Relaxed structures from a DFT study of these cases:
- atomic C on the Ru(0001) surface; 1.7 C atoms/nm²
- subsurface interstitial C under the Ru(0001) surface; 1.7 C atoms/nm²
- inward diffusion of C at the Ru(0001) surface; 1.7 C atoms/nm²
- outward diffusion of C at the Ru(0001) surface; 1.7 C atoms/nm²
- the transition state for diffusion of C into the Ru(0001) surface; 1.7 C atoms/nm²

They can include metastable forms, forms that only their symmetry keeps from distorting, and reference structures, such as a clean host or a free molecule. Many lattices were held, and may come from another functional. Learned potentials proposed many of the starting structures, and made any amorphous part.

A slab (1 C and 54 Ru atoms), relaxed in rev-vdW-DF2 with the first 18 atoms held:
55
Lattice="8.127 0 0 -4.0635 7.0382 0 0 0 24.2" pbc="T T F"
Ru 0 1.564 5.5
Ru 2.709 1.564 5.5
Ru 5.418 1.564 5.5
Ru -1.355 3.91 5.5
Ru 1.354 3.91 5.5
Ru 4.064 3.91 5.5
Ru -2.709 6.256 5.5
Ru 0 6.256 5.5
Ru 2.709 6.256 5.5
Ru 1.355 0.782 7.637
Ru 4.064 0.782 7.637
Ru 6.772 0.782 7.637
Ru 0 3.128 7.637
Ru 2.709 3.128 7.637
Ru 5.418 3.128 7.637
Ru -1.355 5.474 7.637
Ru 1.355 5.474 7.637
Ru 4.064 5.474 7.637
Ru 0 1.564 9.75
Ru 0 6.256 9.744
Ru 2.713 1.566 9.759
Ru 5.414 1.566 9.759
Ru -1.358 3.912 9.759
Ru 1.358 3.913 9.759
Ru 4.064 3.91 9.754
Ru -2.709 6.252 9.759
Ru 2.709 6.252 9.759
Ru 1.356 0.78 11.901
Ru 4.064 0.78 11.926
Ru 6.771 0.78 11.901
Ru 0 3.129 11.901
Ru 2.708 3.127 11.926
Ru 5.42 3.127 11.926
Ru -1.353 5.474 11.927
Ru 1.354 5.474 11.927
Ru 4.064 5.475 11.926
Ru 0 6.256 14.047
Ru -0.001 1.564 14.051
Ru 2.707 1.564 14.062
Ru 5.419 1.564 14.062
Ru -1.354 3.908 14.062
Ru 1.354 3.908 14.062
Ru 4.063 3.91 14.056
Ru -2.71 6.257 14.063
Ru 2.71 6.257 14.062
Ru 1.305 0.81 16.107
Ru 6.82 0.81 16.107
Ru -0.001 3.072 16.107
Ru 2.699 3.122 16.121
Ru 5.427 3.122 16.121
Ru 4.063 5.484 16.121
Ru 4.063 0.862 16.17
Ru -1.424 5.434 16.171
Ru 1.423 5.434 16.17
C 0 6.256 17.178

A slab (1 C and 54 Ru atoms), relaxed in rev-vdW-DF2 with the first 18 atoms held:
55
Lattice="8.127 0 0 -4.0635 7.0382 0 0 0 24.2" pbc="T T F"
Ru 0 1.564 5.5
Ru 2.709 1.564 5.5
Ru 5.418 1.564 5.5
Ru -1.355 3.91 5.5
Ru 1.354 3.91 5.5
Ru 4.064 3.91 5.5
Ru -2.709 6.256 5.5
Ru 0 6.256 5.5
Ru 2.709 6.256 5.5
Ru 1.355 0.782 7.637
Ru 4.064 0.782 7.637
Ru 6.772 0.782 7.637
Ru 0 3.128 7.637
Ru 2.709 3.128 7.637
Ru 5.418 3.128 7.637
Ru -1.355 5.474 7.637
Ru 1.355 5.474 7.637
Ru 4.064 5.474 7.637
Ru 2.709 1.553 9.747
Ru -2.699 6.262 9.747
Ru -0.01 6.262 9.747
Ru -0.002 1.565 9.755
Ru 5.42 1.565 9.756
Ru -1.354 3.908 9.756
Ru 1.346 3.906 9.757
Ru 4.072 3.906 9.757
Ru 2.709 6.266 9.757
Ru 1.352 0.785 11.942
Ru 4.067 0.785 11.942
Ru 6.773 0.818 11.923
Ru 2.709 3.035 11.903
Ru -0.03 3.112 11.923
Ru 5.448 3.112 11.923
Ru -1.354 5.472 11.942
Ru 1.272 5.523 11.903
Ru 4.146 5.523 11.903
C 2.709 4.694 13.014
Ru 2.709 1.54 14.113
Ru -0.005 1.569 14.091
Ru 5.423 1.569 14.091
Ru -1.354 3.906 14.092
Ru 1.259 3.858 14.131
Ru 4.159 3.858 14.131
Ru -2.686 6.272 14.112
Ru -0.023 6.272 14.112
Ru 2.709 6.369 14.131
Ru 1.359 0.782 16.17
Ru 4.059 0.782 16.17
Ru 6.773 0.785 16.201
Ru -0.001 3.13 16.201
Ru 2.709 3.115 16.173
Ru 5.419 3.13 16.201
Ru -1.354 5.482 16.17
Ru 1.342 5.485 16.173
Ru 4.077 5.485 16.173

A slab (1 C and 54 Ru atoms), relaxed in rev-vdW-DF2 with the first 18 atoms held:
55
Lattice="8.127 0 0 -4.0635 7.0382 0 0 0 24.2" pbc="T T F"
Ru 0 1.564 5.5
Ru 2.709 1.564 5.5
Ru 5.418 1.564 5.5
Ru -1.355 3.91 5.5
Ru 1.354 3.91 5.5
Ru 4.064 3.91 5.5
Ru -2.709 6.256 5.5
Ru 0 6.256 5.5
Ru 2.709 6.256 5.5
Ru 1.355 0.782 7.637
Ru 4.064 0.782 7.637
Ru 6.772 0.782 7.637
Ru 0 3.128 7.637
Ru 2.709 3.128 7.637
Ru 5.418 3.128 7.637
Ru -1.355 5.474 7.637
Ru 1.355 5.474 7.637
Ru 4.064 5.474 7.637
Ru 2.709 6.255 9.747
Ru 0.018 1.575 9.756
Ru 2.709 1.564 9.762
Ru 5.4 1.575 9.756
Ru -1.354 3.91 9.763
Ru 1.353 3.888 9.755
Ru 4.065 3.888 9.756
Ru -2.69 6.265 9.756
Ru -0.019 6.265 9.755
Ru 6.773 0.929 11.84
Ru 1.226 5.398 11.839
Ru 4.191 5.399 11.841
Ru 1.371 0.79 11.97
Ru 4.048 0.79 11.97
Ru 0.022 3.114 11.979
Ru 2.709 3.108 11.97
Ru 5.396 3.114 11.978
Ru -1.354 5.498 11.978
C 2.707 6.255 12.636
Ru -0.003 1.563 14.148
Ru 2.711 1.56 14.12
Ru 5.424 1.563 14.148
Ru -1.354 3.907 14.113
Ru 1.353 3.911 14.148
Ru 4.068 3.91 14.147
Ru -2.709 6.248 14.147
Ru 0.003 6.248 14.147
Ru 2.711 6.253 14.496
Ru 1.372 0.787 16.2
Ru 4.051 0.787 16.2
Ru -0.002 3.127 16.19
Ru 2.711 3.107 16.199
Ru 5.423 3.127 16.19
Ru -1.353 5.466 16.189
Ru 6.774 0.862 16.316
Ru 1.285 5.429 16.316
Ru 4.137 5.429 16.316

A slab (1 C and 54 Ru atoms), relaxed in rev-vdW-DF2 with the first 18 atoms held:
55
Lattice="8.127 0 0 -4.0635 7.0382 0 0 0 24.2" pbc="T T F"
Ru 0 1.564 5.5
Ru 2.709 1.564 5.5
Ru 5.418 1.564 5.5
Ru -1.355 3.91 5.5
Ru 1.354 3.91 5.5
Ru 4.064 3.91 5.5
Ru -2.709 6.256 5.5
Ru 0 6.256 5.5
Ru 2.709 6.256 5.5
Ru 1.355 0.782 7.637
Ru 4.064 0.782 7.637
Ru 6.772 0.782 7.637
Ru 0 3.128 7.637
Ru 2.709 3.128 7.637
Ru 5.418 3.128 7.637
Ru -1.355 5.474 7.637
Ru 1.355 5.474 7.637
Ru 4.064 5.474 7.637
Ru 0 1.564 9.764
Ru 2.711 1.565 9.757
Ru 5.416 1.566 9.757
Ru -1.359 3.908 9.754
Ru 1.359 3.908 9.754
Ru 4.063 3.908 9.757
Ru -2.709 6.257 9.764
Ru 0 6.261 9.754
Ru 2.709 6.257 9.764
Ru 1.356 0.783 11.926
Ru 4.064 0.785 11.933
Ru 6.772 0.783 11.926
Ru 0 3.122 11.905
Ru 2.711 3.128 11.933
Ru 5.416 3.128 11.934
Ru -1.36 5.478 11.904
Ru 1.36 5.478 11.905
Ru 4.064 5.474 11.926
Ru -1.343 3.918 14.019
Ru 1.343 3.918 14.018
Ru 0 6.244 14.018
Ru 0 1.569 14.056
Ru 2.714 1.568 14.073
Ru 5.414 1.567 14.073
Ru 4.063 3.907 14.073
Ru -2.705 6.256 14.056
Ru 2.706 6.256 14.056
Ru 1.308 0.756 16.114
Ru 6.821 0.757 16.114
Ru 0 3.13 16.093
Ru -1.353 5.475 16.093
Ru 1.355 5.476 16.093
Ru 4.064 5.53 16.114
Ru 4.065 0.71 16.21
Ru 2.645 3.168 16.209
Ru 5.48 3.165 16.21
C 4.061 2.347 17.229

A slab (1 C and 54 Ru atoms), relaxed in rev-vdW-DF2 with the first 18 atoms held:
55
Lattice="8.127 0 0 -4.0635 7.0382 0 0 0 24.2" pbc="T T F"
Ru 0 1.564 5.5
Ru 2.709 1.564 5.5
Ru 5.418 1.564 5.5
Ru -1.355 3.91 5.5
Ru 1.354 3.91 5.5
Ru 4.064 3.91 5.5
Ru -2.709 6.256 5.5
Ru 0 6.256 5.5
Ru 2.709 6.256 5.5
Ru 1.355 0.782 7.637
Ru 4.064 0.782 7.637
Ru 6.772 0.782 7.637
Ru 0 3.128 7.637
Ru 2.709 3.128 7.637
Ru 5.418 3.128 7.637
Ru -1.355 5.474 7.637
Ru 1.355 5.474 7.637
Ru 4.064 5.474 7.637
Ru 1.355 3.849 9.713
Ru -0.053 6.286 9.714
Ru 2.762 6.287 9.713
Ru -0.004 1.566 9.774
Ru 2.713 1.566 9.774
Ru 5.418 1.572 9.773
Ru -1.362 3.906 9.773
Ru 4.071 3.906 9.773
Ru -2.709 6.252 9.774
Ru 1.355 5.474 11.597
Ru 1.354 0.782 11.983
Ru 4.056 0.79 11.956
Ru 6.78 0.791 11.956
Ru -0.004 3.117 11.956
Ru 2.713 3.117 11.956
Ru 5.418 3.128 11.977
Ru -1.366 5.476 11.956
Ru 4.075 5.476 11.956
C 1.353 5.474 13.44
Ru -0.017 1.573 14.126
Ru 2.726 1.573 14.125
Ru 5.418 1.565 14.141
Ru -1.356 3.908 14.14
Ru 4.065 3.908 14.141
Ru -2.709 6.235 14.125
Ru 1.354 3.775 14.271
Ru -0.118 6.324 14.273
Ru 2.825 6.323 14.271
Ru 1.354 0.781 16.209
Ru 5.418 3.127 16.207
Ru 4.064 0.811 16.258
Ru 6.772 0.81 16.257
Ru -0.026 3.113 16.257
Ru 2.735 3.113 16.257
Ru -1.38 5.457 16.258
Ru 1.354 5.474 16.297
Ru 4.088 5.458 16.257

A slab (1 C and 54 Ru atoms), relaxed in rev-vdW-DF2 with the first 18 atoms held:
55
Lattice="8.127 0 0 -4.0635 7.0382 0 0 0 24.2" pbc="T T F"
Ru 0 1.564 5.5
Ru 2.709 1.564 5.5
Ru 5.418 1.564 5.5
Ru -1.355 3.91 5.5
Ru 1.354 3.91 5.5
Ru 4.064 3.91 5.5
Ru -2.709 6.256 5.5
Ru 0 6.256 5.5
Ru 2.709 6.256 5.5
Ru 1.355 0.782 7.637
Ru 4.064 0.782 7.637
Ru 6.772 0.782 7.637
Ru 0 3.128 7.637
Ru 2.709 3.128 7.637
Ru 5.418 3.128 7.637
Ru -1.355 5.474 7.637
Ru 1.355 5.474 7.637
Ru 4.064 5.474 7.637
Ru 5.418 1.564 9.748
Ru -1.354 3.91 9.749
Ru 4.063 3.91 9.749
Ru 0 1.564 9.759
Ru 2.71 1.564 9.759
Ru 1.354 3.908 9.753
Ru -2.709 6.255 9.759
Ru -0.002 6.257 9.752
Ru 2.711 6.257 9.752
Ru 1.355 0.782 11.922
Ru 4.065 0.798 11.915
Ru 6.771 0.798 11.915
Ru -0.015 3.121 11.915
Ru 2.724 3.121 11.915
Ru 5.418 3.128 11.928
Ru -1.368 5.464 11.915
Ru 1.355 5.474 11.911
Ru 4.077 5.464 11.915
Ru 1.354 3.837 14.011
Ru -0.063 6.292 14.01
Ru 2.772 6.293 14.011
Ru -0.008 1.568 14.1
Ru 2.717 1.568 14.1
Ru 5.418 1.568 14.093
Ru -1.358 3.908 14.093
Ru 4.068 3.907 14.093
Ru -2.709 6.247 14.101
C 1.355 5.474 15.111
Ru 1.355 0.782 16.134
Ru 5.418 3.128 16.145
Ru 4.06 0.812 16.179
Ru 6.776 0.812 16.18
Ru -0.025 3.11 16.18
Ru 2.734 3.11 16.18
Ru -1.382 5.462 16.179
Ru 4.091 5.461 16.18
Ru 1.356 5.473 16.918

A slab (1 C and 54 Ru atoms), relaxed in rev-vdW-DF2 with the first 18 atoms held:
55
Lattice="8.127 0 0 -4.0635 7.0382 0 0 0 24.2" pbc="T T F"
Ru 0 1.564 5.5
Ru 2.709 1.564 5.5
Ru 5.418 1.564 5.5
Ru -1.355 3.91 5.5
Ru 1.354 3.91 5.5
Ru 4.064 3.91 5.5
Ru -2.709 6.256 5.5
Ru 0 6.256 5.5
Ru 2.709 6.256 5.5
Ru 1.355 0.782 7.637
Ru 4.064 0.782 7.637
Ru 6.772 0.782 7.637
Ru 0 3.128 7.637
Ru 2.709 3.128 7.637
Ru 5.418 3.128 7.637
Ru -1.355 5.474 7.637
Ru 1.355 5.474 7.637
Ru 4.064 5.474 7.637
Ru 0 1.565 9.764
Ru 2.708 1.564 9.76
Ru 5.418 1.564 9.76
Ru -1.356 3.909 9.757
Ru 1.356 3.909 9.757
Ru 4.063 3.911 9.76
Ru -2.708 6.256 9.764
Ru 0 6.257 9.757
Ru 2.708 6.256 9.764
Ru 1.351 0.78 11.908
Ru 4.063 0.771 11.917
Ru 6.775 0.78 11.908
Ru 0 3.137 11.914
Ru 2.699 3.133 11.917
Ru 5.427 3.133 11.917
Ru -1.347 5.47 11.914
Ru 1.347 5.47 11.914
Ru 4.063 5.477 11.908
Ru 2.681 1.548 14.037
Ru 5.443 1.549 14.038
Ru 4.063 3.941 14.037
Ru -0.001 1.554 14.069
Ru -1.355 3.91 14.067
Ru 1.354 3.909 14.067
Ru -2.719 6.261 14.069
Ru -0.001 6.257 14.067
Ru 2.717 6.261 14.069
C 4.062 2.346 15.417
Ru -0.001 3.102 16.108
Ru -1.378 5.487 16.108
Ru 1.376 5.487 16.108
Ru 1.307 0.755 16.155
Ru 6.818 0.755 16.155
Ru 4.062 5.528 16.155
Ru 4.062 0.6 16.306
Ru 2.55 3.219 16.307
Ru 5.574 3.219 16.305
